Relaxed structures: Pnma BaI2(001) on P63/mmc MoTe2(0001)

2 cells of BaI2(001) on 9 of MoTe2(0001), with [110] along [11-20]; the film is strained by +3.6% and +0.6% in the plane and −1.6% along its normal. The learned potential PET-MAD placed the film on the substrate, for up to three pairs of terminations. DFT then relaxed up to 6 Å on each side of the interface, with the rest of the substrate held and the rest of the film rigid, and the same atoms of each slab alone.

The interface (16 Ba, 32 I, 36 Mo and 72 Te atoms), relaxed in r2SCAN+rVV10:
156
Lattice="10.6375 0 0 -5.3187 9.2123 0 0 0 60.48" pbc="T T F"
Te 1.768 1.024 6.653
Te 5.314 1.024 6.653
Te 8.86 1.024 6.653
Te -0.005 4.094 6.653
Te 3.541 4.094 6.653
Te 7.087 4.094 6.653
Te -1.778 7.165 6.653
Te 1.768 7.165 6.653
Te 5.314 7.165 6.653
Mo -0.007 2.048 8.443
Mo 3.539 2.048 8.443
Mo 7.085 2.048 8.443
Mo -1.78 5.119 8.443
Mo 1.766 5.119 8.443
Mo 5.312 5.119 8.443
Mo -3.553 8.19 8.443
Mo -0.007 8.19 8.443
Mo 3.539 8.19 8.443
Te 1.767 1.024 10.237
Te 5.313 1.024 10.237
Te 8.859 1.024 10.237
Te -0.006 4.094 10.237
Te 3.54 4.094 10.237
Te 7.086 4.094 10.237
Te -1.779 7.165 10.237
Te 1.767 7.165 10.237
Te 5.313 7.165 10.237
Te 0 2.047 13.715
Te 3.546 2.047 13.715
Te 7.092 2.047 13.715
Te -1.773 5.118 13.715
Te 1.773 5.118 13.715
Te 5.319 5.118 13.715
Te -3.546 8.189 13.715
Te 0 8.189 13.715
Te 3.546 8.189 13.715
Mo 1.773 1.024 15.51
Mo 5.319 1.024 15.51
Mo 8.865 1.024 15.51
Mo 0 4.094 15.51
Mo 3.546 4.094 15.51
Mo 7.092 4.094 15.51
Mo -1.773 7.165 15.51
Mo 1.773 7.165 15.51
Mo 5.319 7.165 15.51
Te 0 2.047 17.305
Te 3.546 2.047 17.305
Te 7.092 2.047 17.305
Te -1.773 5.118 17.305
Te 1.773 5.118 17.305
Te 5.319 5.118 17.305
Te -3.546 8.189 17.305
Te 0 8.189 17.305
Te 3.546 8.189 17.305
Te 1.773 1.024 20.834
Te 5.319 1.024 20.834
Te 8.865 1.024 20.834
Te 0 4.094 20.834
Te 3.546 4.094 20.834
Te 7.092 4.094 20.834
Te -1.773 7.165 20.834
Te 1.773 7.165 20.834
Te 5.319 7.165 20.834
Mo 0 2.047 22.63
Mo 3.546 2.047 22.63
Mo 7.092 2.047 22.63
Mo -1.773 5.118 22.63
Mo 1.773 5.118 22.63
Mo 5.319 5.118 22.63
Mo -3.546 8.189 22.63
Mo 0 8.189 22.63
Mo 3.546 8.189 22.63
Te 1.773 1.024 24.425
Te 5.319 1.024 24.425
Te 8.865 1.024 24.425
Te 0 4.094 24.425
Te 3.546 4.094 24.425
Te 7.092 4.094 24.425
Te -1.773 7.165 24.425
Te 1.773 7.165 24.425
Te 5.319 7.165 24.425
Te 0.004 2.043 27.931
Te 3.553 2.022 27.915
Te 7.1 2.037 27.923
Te -1.764 5.109 27.925
Te 1.761 5.105 27.898
Te 5.331 5.104 27.886
Te -3.522 8.191 27.911
Te 0.009 8.18 27.918
Te 3.545 8.199 27.892
Mo 1.774 1.019 29.721
Mo 5.334 1.011 29.719
Mo 8.871 1.016 29.721
Mo 0.004 4.088 29.726
Mo 3.543 4.09 29.671
Mo 7.097 4.087 29.71
Mo 1.795 7.148 29.692
Mo -1.759 7.153 29.718
Mo 5.317 7.164 29.661
Te 5.298 5.132 31.447
Te 0.003 2.04 31.526
Te 7.1 2.043 31.517
Te 3.555 2.064 31.487
Te -1.775 5.109 31.521
Te 1.796 5.108 31.494
Te -3.566 8.164 31.481
Te 0.04 8.162 31.494
Te 3.566 8.166 31.488
I 6.518 4.282 34.837
I -1.543 8.948 34.785
Ba 3.214 3.135 35.239
Ba 5.87 7.722 35.217
I 8.043 0.34 35.266
I 0.071 4.943 35.27
I 0.882 1.391 37.02
I 3.542 6.014 37.024
Ba 8.529 3.132 37.45
Ba 0.52 7.758 37.417
I 4.939 2.116 38.115
I -3.027 6.737 38.105
I 1.032 4.383 39.769
I 3.691 8.989 39.769
Ba 1.898 0.817 40.273
Ba 4.557 5.423 40.273
I 7.68 3.608 40.794
I -0.298 8.215 40.794
I 4.129 2.588 42.247
I -3.849 7.195 42.247
Ba 7.254 0.773 42.765
Ba -0.724 5.38 42.765
I 0.14 1.812 43.271
I 2.8 6.418 43.271
I 6.791 4.118 45.029
I -1.187 8.724 45.029
Ba 3.264 3.078 45.536
Ba 5.923 7.684 45.536
I 8.12 0.284 46.055
I 0.142 4.89 46.055
I 1.033 1.304 47.509
I 3.693 5.91 47.509
Ba 8.547 3.117 48.029
Ba 0.569 7.723 48.029
I 5.022 2.076 48.532
I -2.956 6.682 48.532
I 1.012 4.388 50.233
I 3.672 8.994 50.233
Ba 1.818 0.85 50.975
Ba 4.478 5.456 50.975
I 7.522 3.691 51.252
I -0.456 8.297 51.252
Ba 7.244 0.779 52.985
Ba -0.734 5.386 52.985
I 4.087 2.613 53.058
I -3.891 7.219 53.058
I -0.271 2.049 53.842
I 2.388 6.655 53.842

The strained slab of Pnma BaI2(001) alone (16 Ba and 32 I atoms), relaxed in r2SCAN+rVV10:
48
Lattice="10.6375 0 0 -5.3187 9.2123 0 0 0 33.6" pbc="T T F"
I 6.35 4.372 7.11
I -1.629 8.978 7.11
I 8.043 0.326 7.886
I 0.065 4.933 7.887
Ba 3.233 3.099 7.967
Ba 5.891 7.705 7.968
I 0.852 1.404 9.699
I 3.511 6.01 9.698
Ba 8.444 3.169 9.97
Ba 0.467 7.774 9.971
I 4.979 2.092 10.724
I -2.999 6.699 10.725
I 1.009 4.385 12.418
I 3.668 8.991 12.418
Ba 1.875 0.819 12.921
Ba 4.534 5.425 12.921
I 7.658 3.61 13.443
I -0.32 8.216 13.443
I 4.106 2.59 14.895
I -3.872 7.196 14.895
Ba 7.231 0.775 15.413
Ba -0.747 5.381 15.413
I 0.117 1.814 15.919
I 2.777 6.42 15.919
I 6.768 4.119 17.677
I -1.21 8.725 17.677
Ba 3.241 3.079 18.185
Ba 5.901 7.685 18.185
I 8.098 0.285 18.703
I 0.12 4.891 18.703
I 1.011 1.305 20.157
I 3.67 5.911 20.157
Ba 8.524 3.119 20.677
Ba 0.546 7.725 20.677
I 4.999 2.077 21.18
I -2.979 6.683 21.18
I 0.99 4.389 22.882
I 3.649 8.995 22.882
Ba 1.796 0.852 23.624
Ba 4.455 5.458 23.624
I 7.5 3.692 23.9
I -0.479 8.298 23.9
Ba 7.222 0.781 25.634
Ba -0.757 5.387 25.634
I 4.065 2.614 25.706
I -3.913 7.22 25.706
I -0.294 2.051 26.49
I 2.365 6.657 26.49
